Relaxed point defects in NaTe12Ga3Mg6Li2 (P1)

Each is one defect in a periodic cell, named by the atoms that it adds and removes. Nearby atoms may have rearranged, and its site needn't be the most stable one. Unless it was free, the lattice is the bulk crystal's, which may come from another functional.

Ga in place of one Li atom (Ga10Li5Mg18Na3Te36, charge +1, atomic moments summing to 0.6 μB), relaxed in r2SCAN+rVV10:
72
Lattice="-0.0427 -13.2042 0.082 -11.4828 6.5652 -0.0212 3.8392 -6.4973 -14.986" pbc="T T T"
Na 1.213 -10.669 -14.85
Na -2.623 -4.107 -14.867
Na -6.324 -10.79 -14.751
Te 0.118 -13.167 -13.165
Te -3.702 -6.527 -13.162
Te -7.562 -0.009 -13.204
Te -7.726 -4.437 -13.032
Te -0.069 -4.41 -13.044
Te -3.863 -2.061 -12.667
Te -3.917 -11.024 -12.596
Te -7.707 -8.692 -12.591
Te -0.06 -8.659 -12.631
Mg 2.461 -17.72 -11.864
Ga 2.431 -12.991 -11.938
Ga -1.379 -6.394 -11.93
Mg -5.163 -4.485 -11.918
Mg -1.126 -15.268 -11.772
Ga -5.352 -13.148 -11.823
Mg -1.189 -11.136 -11.812
Mg 2.696 -8.693 -11.793
Mg -5.004 -8.539 -11.819
Mg -0.023 -8.643 -9.654
Mg -3.812 -2.127 -9.657
Mg -7.776 -8.72 -9.614
Mg -3.925 -10.965 -9.498
Te 2.174 -13.027 -9.334
Te -1.652 -6.446 -9.324
Te -5.497 0.04 -9.287
Te -5.076 -4.515 -9.152
Te -8.916 2.077 -9.216
Te -1.208 -14.981 -9.057
Te -8.864 -1.842 -9.094
Te -1.231 -11.032 -9.045
Te -5.085 -8.509 -8.961
Mg -7.77 -4.292 -8.626
Mg -0.117 -4.242 -8.641
Li -9.059 -6.814 -6.491
Li -1.19 -6.679 -6.485
Li -5.079 -0.076 -6.456
Li -1.206 -2.158 -6.386
Mg -8.747 1.931 -6.412
Ga -5.097 -8.829 -6.276
Mg -5.084 -4.453 -6.334
Li -8.911 -2.3 -6.346
Mg -1.219 -10.981 -6.246
Te 0.072 -4.425 -5.756
Te -7.722 -4.628 -5.749
Te -3.909 -11.015 -5.586
Te -7.572 -8.876 -5.577
Te -3.73 -2.209 -5.593
Te 0.077 -8.744 -5.458
Te -3.726 -6.736 -5.486
Te -0.01 -13.24 -5.357
Te -7.513 -0.255 -5.444
Mg -7.77 -4.408 -3.002
Mg 0.01 -4.366 -2.997
Ga -3.777 -2.195 -3.022
Ga 0.009 -8.795 -2.896
Ga -7.607 -0.05 -2.895
Ga 0.015 -13.078 -2.803
Mg -3.887 -11.023 -2.8
Ga -7.675 -8.775 -2.821
Ga -3.777 -6.64 -2.842
Te -4.988 -4.395 -1.97
Te -1.326 -2.05 -1.902
Te -8.802 2.104 -1.909
Te -1.205 -10.918 -1.754
Te -5.095 -8.692 -1.764
Te -1.307 -6.658 -1.839
Te -9.012 -2.136 -1.822
Te -5.131 -0.176 -1.819
Te -9.066 -6.571 -1.719

Ga in place of one Mg atom (Ga10Li6Mg17Na3Te36, charge +1), relaxed in r2SCAN+rVV10:
72
Lattice="-0.0427 -13.2042 0.082 -11.4828 6.5652 -0.0212 3.8392 -6.4973 -14.986" pbc="T T T"
Na -6.463 -10.718 -14.762
Na 1.219 -10.725 -14.788
Na -2.526 -4.154 -14.813
Te -7.512 -0.009 -13.181
Te 0.1 -13.177 -13.116
Te -3.705 -6.58 -13.142
Te -3.884 -11.055 -12.985
Te -7.698 -4.503 -13.002
Te 0.003 -4.45 -12.893
Te -3.849 -2.106 -12.663
Te -0.044 -8.69 -12.618
Te -7.732 -8.757 -12.522
Ga -5.215 -13.049 -11.91
Ga 2.416 -13.032 -11.895
Ga -1.39 -6.456 -11.915
Mg -5.132 -4.542 -11.858
Mg -1.323 -11.13 -11.833
Mg -4.931 -8.725 -11.8
Mg 2.731 -8.721 -11.829
Mg 2.542 -17.793 -11.716
Mg -1.139 -15.283 -11.749
Mg -3.796 -2.048 -9.668
Mg 0.052 -8.669 -9.626
Mg -7.59 -8.601 -9.573
Te -5.392 0.187 -9.387
Te 2.241 -12.986 -9.289
Te -1.576 -6.464 -9.301
Te -1.186 -11.045 -9.077
Te -4.933 -8.377 -9.086
Te -5.005 -4.435 -9.102
Te -8.773 -1.758 -9.142
Te -1.181 -14.958 -9.032
Te -8.824 2.242 -8.956
Mg -0.102 -4.227 -8.74
Mg -3.886 -10.848 -8.6
Mg -7.708 -4.224 -8.644
Li -9.054 -6.741 -6.453
Li -1.321 -6.722 -6.456
Li -5.149 -0.122 -6.522
Li -5.144 -8.835 -6.378
Li -8.982 -2.228 -6.424
Li -1.285 -2.219 -6.408
Mg -1.263 -11.113 -6.252
Mg -5.078 -4.521 -6.28
Ga -8.883 2.098 -6.263
Te -3.938 -11.108 -5.703
Te -7.751 -4.518 -5.733
Te 0.051 -4.494 -5.722
Te 0.004 -8.807 -5.55
Te -3.809 -2.216 -5.577
Te -7.708 -8.891 -5.541
Te -7.656 -0.067 -5.535
Te -0.002 -13.354 -5.404
Te -3.788 -6.75 -5.449
Mg -3.905 -11.003 -2.965
Ga -0.016 -8.789 -2.998
Mg -7.724 -4.418 -2.988
Ga -3.825 -2.208 -3.021
Ga 0.006 -13.177 -2.872
Ga -7.7 -8.831 -2.933
Ga -3.802 -6.578 -2.91
Mg -0.077 -4.396 -2.936
Ga -7.637 0.038 -2.94
Te -1.178 -10.959 -1.861
Te -5.235 -8.685 -1.86
Te -5.002 -4.372 -1.894
Te -9.031 -2.069 -1.912
Te -1.381 -2.062 -1.877
Te -5.174 -0.118 -1.895
Te -8.825 2.218 -1.899
Te -9.014 -6.747 -1.818
Te -1.352 -6.729 -1.813

Ga in place of one Mg atom (Ga10Li6Mg17Na3Te36, charge -1), relaxed in r2SCAN+rVV10:
72
Lattice="-0.0427 -13.2042 0.082 -11.4828 6.5652 -0.0212 3.8392 -6.4973 -14.986" pbc="T T T"
Na -6.419 -10.699 -14.853
Na -2.734 -4.134 -14.938
Na 1.279 -10.704 -14.822
Te -7.546 -0.044 -13.191
Te 0.129 -13.108 -13.057
Te -3.76 -6.609 -13.134
Te -0.129 -4.468 -13.056
Te -7.695 -4.496 -12.955
Te -3.892 -11.061 -12.919
Te -7.754 -8.742 -12.745
Te -0.053 -8.697 -12.589
Te -3.894 -2.116 -12.643
Mg 2.455 -17.701 -11.987
Ga -5.265 -13.051 -11.905
Ga 2.484 -13.105 -11.896
Ga -1.433 -6.463 -11.942
Mg -1.154 -15.281 -11.845
Mg -1.334 -11.121 -11.762
Mg -5.087 -8.752 -11.818
Mg 2.726 -8.725 -11.793
Mg -5.145 -4.574 -11.814
Mg -3.801 -2.061 -9.674
Mg 0.053 -8.669 -9.604
Te -5.389 0.176 -9.368
Te 2.316 -13.11 -9.299
Te -1.581 -6.473 -9.322
Te -8.913 2.039 -9.278
Te -1.174 -14.963 -9.108
Te -4.916 -8.427 -9.12
Te -4.987 -4.453 -9.05
Te -8.767 -1.878 -9.098
Te -1.142 -11.06 -9.003
Mg -7.612 -8.77 -8.821
Mg -0.118 -4.23 -8.754
Mg -3.854 -10.873 -8.567
Mg -7.702 -4.338 -8.577
Ga -8.922 1.942 -6.55
Li -5.157 -0.24 -6.51
Li -5.216 -8.921 -6.4
Li -9.178 -6.795 -6.417
Li -1.485 -6.727 -6.398
Li -9.028 -2.363 -6.373
Li -1.248 -2.181 -6.443
Mg -1.307 -11.08 -6.162
Mg -5.066 -4.638 -6.203
Te -7.837 -9.044 -5.938
Te 0.021 -4.534 -5.848
Te -3.997 -11.181 -5.683
Te -7.755 -4.635 -5.688
Te -3.775 -2.322 -5.576
Te -7.696 -0.167 -5.642
Te -0.039 -8.766 -5.511
Te -0.07 -13.309 -5.289
Te -3.898 -6.896 -5.278
Ga -7.156 -8.281 -3.118
Mg 0.121 -4.213 -3.031
Ga -3.815 -2.204 -2.999
Ga -7.678 0.155 -3.045
Mg -3.905 -10.911 -2.922
Ga -0.006 -8.696 -2.935
Mg -7.769 -4.392 -2.919
Ga 0.013 -13.009 -2.746
Ga -3.709 -6.649 -2.715
Te -8.657 2.427 -2.201
Te -5.199 -0.089 -1.985
Te -1.163 -6.503 -1.868
Te -4.992 -4.368 -1.87
Te -8.993 -1.982 -1.944
Te -1.366 -2.006 -1.877
Te -1.252 -10.837 -1.827
Te -9.135 -6.487 -1.638
Te -4.697 -8.72 -1.401

Mg in place of one Li atom (Ga21Li13Mg43Na7Te84, charge +1), relaxed in r2SCAN+rVV10:
168
Lattice="-3.8819 -6.7069 15.068 -11.4997 -6.5465 -14.9596 3.7706 -19.794 0.1164" pbc="T T T"
Te -7.602 -26.41 -13.023
Te -7.739 -17.669 -12.93
Te -7.75 -21.924 -12.517
Ga -9.092 -19.652 -11.863
Ga -9.048 -6.487 -11.934
Mg -8.806 -15.33 -11.761
Mg -8.986 -11.168 -11.808
Mg -9.036 -24.379 -11.743
Mg -7.731 -21.907 -9.563
Mg -11.501 -15.32 -9.569
Mg -7.635 -8.725 -9.621
Te -9.274 -19.664 -9.252
Te -9.251 -6.5 -9.32
Te -8.862 -11.102 -9.054
Te -8.891 -28.234 -8.96
Te -8.911 -24.299 -8.984
Te -5.051 -21.664 -8.977
Te -5.056 -17.704 -9.029
Te -8.846 -15.028 -9.045
Mg -3.906 -24.143 -8.605
Mg -7.759 -17.471 -8.559
Mg -11.565 -10.89 -8.579
Li -9.037 -6.753 -6.47
Li -9.125 -19.899 -6.392
Li -12.867 -13.344 -6.372
Li -5.211 -13.304 -6.387
Li -5.159 -8.822 -6.371
Li -9.009 -15.456 -6.312
Mg -5.016 -4.485 -6.287
Li -9.051 -28.646 -6.229
Mg -8.986 -24.416 -6.173
Mg -5.219 -21.975 -6.193
Mg -5.131 -17.646 -6.213
Mg -8.915 -11.129 -6.219
Te -11.585 -11.123 -5.679
Te -3.928 -11.089 -5.693
Te -3.949 -24.328 -5.603
Te -7.779 -17.746 -5.644
Te -11.515 -15.436 -5.476
Te -3.839 -15.383 -5.487
Te -7.662 -8.806 -5.531
Te -7.827 -22.027 -5.427
Te -7.659 -13.385 -5.4
Te -3.821 -6.753 -5.448
Te -7.674 -26.595 -5.294
Te -11.537 -19.993 -5.346
Te -3.769 -19.854 -5.336
Mg -3.915 -11.008 -2.954
Ga -7.666 -8.819 -2.976
Mg -11.653 -24.239 -2.856
Ga -0.04 -21.985 -2.884
Mg -7.786 -17.608 -2.899
Mg -0.097 -17.581 -2.917
Ga -11.533 -15.42 -2.923
Ga -3.853 -15.384 -2.932
Ga -7.654 -13.203 -2.867
Mg -11.586 -11.035 -2.939
Ga -3.797 -6.595 -2.911
Ga -7.697 -26.414 -2.759
Mg -3.931 -24.258 -2.815
Ga -7.752 -22.01 -2.834
Ga -11.538 -19.814 -2.813
Ga -3.838 -19.774 -2.76
Te -8.85 -10.987 -1.857
Te -1.189 -10.961 -1.87
Te -4.989 -4.373 -1.894
Te -1.368 -2.062 -1.871
Te -8.906 -24.195 -1.756
Te -5.267 -21.896 -1.786
Te -12.714 -17.597 -1.799
Te -5.05 -17.568 -1.813
Te -9.084 -15.29 -1.781
Te -1.41 -15.263 -1.797
Te -12.87 -13.352 -1.752
Te -5.199 -13.33 -1.769
Te -5.224 -8.681 -1.833
Te -1.348 -6.712 -1.819
Te -9.126 -28.497 -1.697
Te -5.241 -26.548 -1.67
Te -12.946 -21.908 -1.739
Te -9.065 -19.937 -1.722
Te -1.379 -19.91 -1.72
Na -6.46 -10.852 0.228
Na 1.195 -10.821 0.214
Na -2.594 -4.246 0.192
Na -6.5 -24.067 0.33
Na -10.332 -17.453 0.287
Na -2.653 -17.419 0.278
Na -10.358 -30.677 0.358
Te -7.579 -13.292 1.917
Te 0.081 -13.264 1.904
Te -3.723 -6.672 1.877
Te -7.628 -26.496 2.029
Te -11.439 -19.906 1.967
Te -3.77 -19.875 1.956
Te -0.045 -4.543 2.013
Te -3.943 -24.355 2.141
Te -7.764 -17.773 2.101
Te -0.096 -17.741 2.093
Te -11.579 -11.176 2.115
Te -3.91 -11.153 2.057
Te -3.926 -15.399 2.443
Te -7.73 -8.806 2.405
Te -0.067 -8.787 2.394
Te -7.777 -22.015 2.486
Te -0.107 -21.988 2.473
Te -11.592 -15.43 2.456
Ga -5.252 -13.143 3.132
Ga -1.393 -6.531 3.088
Ga -5.281 -26.348 3.208
Ga -9.113 -19.759 3.179
Ga -1.438 -19.738 3.164
Mg -5.201 -17.838 3.245
Mg -1.164 -15.399 3.247
Mg -8.988 -11.25 3.194
Mg -1.347 -11.221 3.195
Mg -4.958 -8.809 3.214
Mg -1.115 -2.207 3.169
Mg -8.882 -28.623 3.319
Mg -9.064 -24.437 3.278
Mg -1.374 -24.428 3.278
Mg -5.012 -22.01 3.294
Mg -8.82 -15.428 3.255
Mg -3.856 -15.388 5.439
Mg -7.659 -8.78 5.389
Mg -7.713 -22.009 5.482
Mg -0.044 -21.978 5.471
Te -5.438 -13.152 5.736
Te -1.583 -6.537 5.692
Te -5.484 -26.349 5.815
Te -9.292 -19.772 5.784
Te -1.629 -19.745 5.769
Te -5.014 -8.505 5.928
Te -1.262 -24.369 6.034
Te -5.063 -21.707 6.007
Te -5.076 -17.775 5.999
Te -8.869 -15.118 5.968
Te -1.2 -15.09 5.959
Te -8.862 -11.184 5.962
Te -1.22 -11.162 5.951
Mg -3.924 -10.955 6.426
Mg -3.959 -24.146 6.503
Mg -7.779 -17.571 6.473
Mg -0.124 -17.543 6.45
Li -5.246 -13.404 8.633
Li -5.21 -26.608 8.655
Li -5.219 -22.115 8.735
Li -1.42 -20.002 8.665
Li -1.384 -15.51 8.685
Li -5.182 -8.908 8.657
Mg -5.139 -17.807 8.835
Mg -1.291 -11.188 8.787
Mg -1.307 -24.397 8.869
Te -3.962 -11.185 9.327
Te -3.983 -24.384 9.41
Te -0.136 -17.777 9.359
Te -3.888 -15.492 9.524
Te -7.687 -8.888 9.512
Te -0.057 -22.083 9.565
Te -3.818 -6.854 9.575
Te -3.867 -20.053 9.651
Ga -0.081 -22.077 12.118
Ga -3.896 -15.49 12.078
Mg -3.946 -11.099 12.068
Ga -3.823 -6.673 12.108
Ga -3.87 -19.875 12.184
Te -1.254 -24.255 13.238
Te -1.416 -20.011 13.286

One interstitial Na atom (Ga21Li14Mg42Na8Te84, charge +1), relaxed in r2SCAN+rVV10:
169
Lattice="-3.8819 -6.7069 15.068 -11.4997 -6.5465 -14.9596 3.7706 -19.794 0.1164" pbc="T T T"
Te -7.594 -26.413 -13.024
Te -7.725 -17.661 -12.801
Te -7.729 -21.911 -12.516
Ga -9.043 -6.472 -11.912
Mg -9.04 -24.391 -11.757
Ga -9.106 -19.672 -11.758
Mg -8.992 -11.148 -11.804
Mg -8.823 -15.258 -11.734
Mg -7.653 -8.702 -9.604
Mg -7.673 -21.897 -9.469
Mg -11.493 -15.326 -9.55
Te -9.239 -6.46 -9.312
Te -9.252 -19.662 -9.173
Te -8.907 -28.232 -8.982
Te -8.908 -24.285 -9.007
Te -5.027 -21.603 -8.958
Te -8.836 -15.038 -9.024
Te -8.877 -11.092 -9.05
Te -5.008 -17.65 -8.932
Mg -11.579 -10.883 -8.592
Mg -3.944 -24.072 -8.478
Mg -7.713 -17.466 -8.493
Li -12.875 -13.346 -6.374
Li -5.228 -13.309 -6.366
Li -5.182 -8.817 -6.354
Li -9.02 -6.735 -6.429
Li -9.106 -28.655 -6.262
Li -9.07 -19.943 -6.285
Li -9.02 -15.449 -6.29
Mg -9.019 -24.355 -6.169
Li -5.229 -22.06 -6.234
Mg -8.945 -11.129 -6.215
Mg -5.068 -4.525 -6.246
Mg -5.116 -17.732 -6.093
Te -11.62 -11.11 -5.68
Te -3.949 -11.088 -5.679
Te -3.97 -24.322 -5.589
Te -7.796 -17.726 -5.61
Te -11.53 -15.442 -5.481
Te -7.687 -8.823 -5.519
Te -7.717 -26.597 -5.389
Te -7.746 -22.064 -5.428
Te -11.531 -20.024 -5.352
Te -3.884 -15.402 -5.447
Te -7.68 -13.375 -5.388
Te -3.8 -6.774 -5.442
Te -3.863 -20.001 -5.33
Mg -11.674 -24.185 -2.96
Ga -7.687 -8.817 -2.968
Ga -7.687 -26.4 -2.865
Mg -3.965 -24.212 -2.851
Ga -7.725 -21.984 -2.876
Ga -0.06 -21.99 -2.893
Mg -7.783 -17.617 -2.87
Mg -0.133 -17.609 -2.906
Ga -11.53 -15.441 -2.928
Ga -3.888 -15.395 -2.896
Ga -7.662 -13.206 -2.855
Mg -11.559 -11.109 -2.948
Mg -3.947 -10.999 -2.939
Ga -3.814 -6.59 -2.911
Ga -11.523 -19.811 -2.822
Ga -3.851 -19.796 -2.799
Ga -0.091 -13.161 -2.841
Te -5.006 -4.376 -1.894
Te -1.376 -2.06 -1.879
Te -9.155 -28.517 -1.809
Te -8.942 -24.227 -1.83
Te -12.948 -21.914 -1.75
Te -12.721 -17.607 -1.805
Te -5.06 -17.587 -1.794
Te -9.096 -15.288 -1.774
Te -1.43 -15.275 -1.763
Te -12.883 -13.377 -1.763
Te -8.863 -10.992 -1.845
Te -1.222 -10.942 -1.823
Te -5.251 -8.67 -1.821
Te -1.354 -6.714 -1.817
Te -5.282 -26.536 -1.701
Te -5.294 -21.892 -1.731
Te -9.07 -19.95 -1.708
Te -1.395 -19.928 -1.715
Te -5.213 -13.322 -1.746
Na -6.462 -10.855 0.233
Na 1.222 -10.811 0.222
Na -2.6 -4.251 0.176
Na -10.329 -30.751 0.33
Na -10.407 -26.533 0.332
Na -6.549 -24.057 0.32
Na -2.68 -17.451 0.28
Na -10.332 -17.449 0.283
Te -3.792 -19.888 1.946
Te -7.582 -13.289 1.933
Te 0.114 -13.259 1.925
Te -3.724 -6.689 1.873
Te -11.431 -19.89 1.975
Te -0.05 -4.547 2.01
Te -7.642 -26.484 2.097
Te -3.96 -24.355 2.128
Te -7.764 -17.761 2.109
Te -0.097 -17.747 2.063
Te -11.574 -11.181 2.084
Te -3.906 -11.16 2.064
Te -0.116 -22.002 2.446
Te -3.928 -15.404 2.443
Te -7.734 -8.823 2.415
Te -0.061 -8.787 2.402
Te -7.779 -22.008 2.523
Te -11.594 -15.422 2.466
Ga -1.447 -19.75 3.12
Ga -5.254 -13.148 3.141
Ga -1.399 -6.531 3.089
Mg -1.126 -2.207 3.149
Ga -5.228 -26.358 3.235
Ga -9.108 -19.739 3.2
Mg -1.167 -15.411 3.231
Mg -9.008 -11.267 3.231
Mg -1.346 -11.219 3.204
Mg -4.959 -8.818 3.224
Mg -1.386 -24.441 3.258
Mg -5.01 -22.014 3.317
Mg -5.201 -17.842 3.253
Mg -8.828 -15.423 3.273
Mg -8.833 -28.674 3.421
Mg -9.011 -24.416 3.409
Mg -0.056 -21.991 5.444
Mg -3.852 -15.384 5.439
Mg -7.658 -8.815 5.424
Mg -7.694 -21.952 5.531
Te -1.615 -19.738 5.723
Te -5.442 -13.153 5.744
Te -1.581 -6.545 5.692
Te -5.477 -26.367 5.821
Te -9.301 -19.738 5.802
Te -1.193 -15.077 5.94
Te -5.009 -8.515 5.936
Te -1.277 -24.379 6.013
Te -5.032 -21.701 6.032
Te -5.077 -17.771 6.011
Te -8.884 -15.105 5.985
Te -8.9 -11.188 5.983
Te -1.212 -11.17 5.955
Mg -0.121 -17.536 6.4
Mg -3.918 -10.964 6.433
Mg -3.972 -24.164 6.522
Mg -7.78 -17.544 6.492
Li -1.561 -20.04 8.593
Li -5.233 -13.42 8.639
Li -5.299 -26.635 8.736
Li -1.386 -15.533 8.666
Li -5.19 -8.935 8.665
Mg -1.343 -24.439 8.847
Li -5.274 -22.164 8.752
Mg -5.161 -17.812 8.848
Mg -1.277 -11.215 8.791
Te -0.195 -17.847 9.285
Te -3.946 -11.204 9.33
Te -4.01 -24.418 9.42
Te -0.125 -22.093 9.49
Te -3.884 -15.515 9.537
Te -7.696 -8.919 9.504
Te -3.826 -6.871 9.567
Te -3.954 -20.085 9.701
Ga -0.136 -22.117 12.033
Ga -3.91 -15.486 12.089
Mg -3.954 -11.098 12.068
Ga -3.839 -6.69 12.098
Te -1.268 -24.254 13.226
Te -1.412 -19.988 13.187

Li in place of one Mg atom (Ga21Li15Mg41Na7Te84, charge -1), relaxed in r2SCAN+rVV10:
168
Lattice="-3.8819 -6.7069 15.068 -11.4997 -6.5465 -14.9596 3.7706 -19.794 0.1164" pbc="T T T"
Te -7.6 -26.394 -13.012
Te -7.736 -17.669 -12.912
Te -7.756 -21.917 -12.532
Ga -9.04 -6.45 -11.913
Ga -9.079 -19.664 -11.838
Mg -8.801 -15.33 -11.758
Mg -8.98 -11.15 -11.804
Mg -9.025 -24.357 -11.722
Mg -11.501 -15.318 -9.563
Mg -7.65 -8.692 -9.605
Mg -7.679 -21.903 -9.526
Te -9.221 -6.454 -9.321
Te -9.271 -19.669 -9.234
Te -8.86 -11.091 -9.05
Te -8.888 -28.232 -8.961
Te -8.906 -24.29 -8.969
Te -5.031 -21.619 -9.021
Te -5.051 -17.674 -9.018
Te -8.848 -15.028 -9.045
Mg -11.56 -10.882 -8.567
Mg -7.752 -17.475 -8.537
Mg -3.943 -24.063 -8.395
Li -12.88 -13.338 -6.364
Li -5.207 -13.311 -6.384
Li -9.009 -6.704 -6.392
Li -5.218 -22.023 -6.265
Li -9.077 -19.912 -6.333
Li -9.02 -15.432 -6.312
Li -5.156 -8.803 -6.345
Li -9.067 -28.646 -6.227
Mg -5.103 -17.717 -6.174
Mg -8.919 -11.123 -6.205
Mg -5.143 -4.504 -6.22
Mg -8.947 -24.334 -6.116
Te -11.595 -11.123 -5.675
Te -3.925 -11.091 -5.693
Te -4.014 -24.28 -5.595
Te -7.78 -17.699 -5.646
Te -11.525 -15.427 -5.473
Te -3.853 -15.398 -5.493
Te -7.667 -8.818 -5.525
Te -7.733 -21.998 -5.448
Te -3.849 -19.96 -5.36
Te -7.655 -13.379 -5.401
Te -3.806 -6.735 -5.435
Te -7.705 -26.596 -5.318
Te -11.525 -19.984 -5.349
Ga -7.708 -8.772 -2.963
Mg -11.596 -24.233 -2.851
Li -3.972 -24.197 -2.856
Ga -7.679 -21.99 -2.888
Ga -0.056 -22.023 -2.882
Mg -7.773 -17.624 -2.898
Mg -0.121 -17.62 -2.909
Ga -11.536 -15.415 -2.915
Ga -3.871 -15.391 -2.935
Ga -7.663 -13.194 -2.865
Mg -11.581 -11.02 -2.927
Mg -3.936 -10.975 -2.948
Ga -3.808 -6.542 -2.898
Ga -7.656 -26.421 -2.781
Ga -11.512 -19.804 -2.812
Ga -3.882 -19.819 -2.818
Te -8.853 -10.998 -1.861
Te -1.189 -10.957 -1.877
Te -4.961 -4.366 -1.861
Te -1.356 -2.047 -1.876
Te -8.874 -24.188 -1.797
Te -12.722 -17.592 -1.808
Te -5.045 -17.555 -1.829
Te -9.083 -15.296 -1.79
Te -1.411 -15.267 -1.807
Te -12.866 -13.341 -1.758
Te -5.199 -13.311 -1.779
Te -5.239 -8.662 -1.838
Te -1.329 -6.715 -1.819
Te -9.144 -28.504 -1.706
Te -5.266 -26.577 -1.664
Te -12.933 -21.912 -1.75
Te -5.296 -21.833 -1.729
Te -9.073 -19.928 -1.726
Te -1.404 -19.925 -1.744
Na -6.459 -24.063 0.246
Na -2.654 -17.445 0.247
Na -6.467 -10.828 0.223
Na 1.206 -10.826 0.208
Na -2.603 -4.237 0.172
Na -10.326 -17.464 0.272
Na -10.36 -30.666 0.351
Te -7.586 -13.277 1.937
Te 0.085 -13.256 1.921
Te -3.723 -6.672 1.893
Te -7.621 -26.478 2.01
Te -11.435 -19.899 1.982
Te -3.766 -19.873 1.969
Te -0.049 -4.538 2.021
Te -7.761 -17.761 2.109
Te -0.094 -17.737 2.103
Te -11.578 -11.175 2.061
Te -3.912 -11.149 2.069
Te -3.944 -24.356 2.151
Te -3.922 -15.398 2.448
Te -7.739 -8.807 2.42
Te -0.067 -8.783 2.399
Te -7.773 -22.016 2.488
Te -0.109 -21.984 2.486
Te -11.594 -15.421 2.456
Ga -5.257 -13.142 3.141
Ga -1.395 -6.527 3.096
Ga -5.294 -26.344 3.225
Ga -9.097 -19.762 3.178
Ga -1.438 -19.729 3.178
Mg -5.198 -17.836 3.248
Mg -9.026 -11.241 3.233
Mg -1.347 -11.219 3.202
Mg -4.978 -8.807 3.223
Mg -1.113 -2.19 3.168
Mg -8.863 -28.625 3.343
Mg -9.05 -24.45 3.294
Mg -1.384 -24.424 3.285
Mg -5.011 -22.016 3.294
Mg -8.832 -15.421 3.266
Mg -1.158 -15.397 3.253
Mg -3.858 -15.382 5.445
Mg -7.675 -8.806 5.42
Mg -7.711 -21.998 5.484
Mg -0.041 -21.976 5.479
Te -5.439 -13.149 5.746
Te -1.579 -6.532 5.702
Te -5.478 -26.353 5.83
Te -9.292 -19.76 5.784
Te -1.619 -19.737 5.785
Te -5.017 -8.504 5.935
Te -1.264 -24.362 6.042
Te -5.057 -21.709 6.009
Te -5.079 -17.77 6.004
Te -8.874 -15.118 5.979
Te -1.205 -15.095 5.965
Te -8.894 -11.183 5.975
Te -1.227 -11.157 5.957
Mg -3.93 -10.95 6.443
Mg -3.967 -24.158 6.52
Mg -7.782 -17.562 6.484
Mg -0.103 -17.539 6.475
Li -5.278 -26.625 8.739
Li -5.23 -22.119 8.743
Li -1.418 -19.991 8.681
Li -1.375 -15.504 8.699
Li -5.247 -13.398 8.651
Li -5.198 -8.913 8.67
Mg -5.136 -17.803 8.844
Mg -1.283 -11.189 8.799
Mg -1.325 -24.4 8.882
Te -3.95 -11.182 9.333
Te -3.997 -24.392 9.412
Te -0.13 -17.773 9.364
Te -3.882 -15.492 9.525
Te -7.694 -8.922 9.511
Te -0.075 -22.089 9.568
Te -3.827 -6.853 9.576
Te -3.872 -20.055 9.652
Ga -0.077 -22.087 12.127
Ga -3.89 -15.476 12.084
Mg -3.956 -11.089 12.08
Ga -3.83 -6.684 12.115
Ga -3.87 -19.878 12.188
Te -1.265 -24.263 13.233
Te -1.413 -20.001 13.277
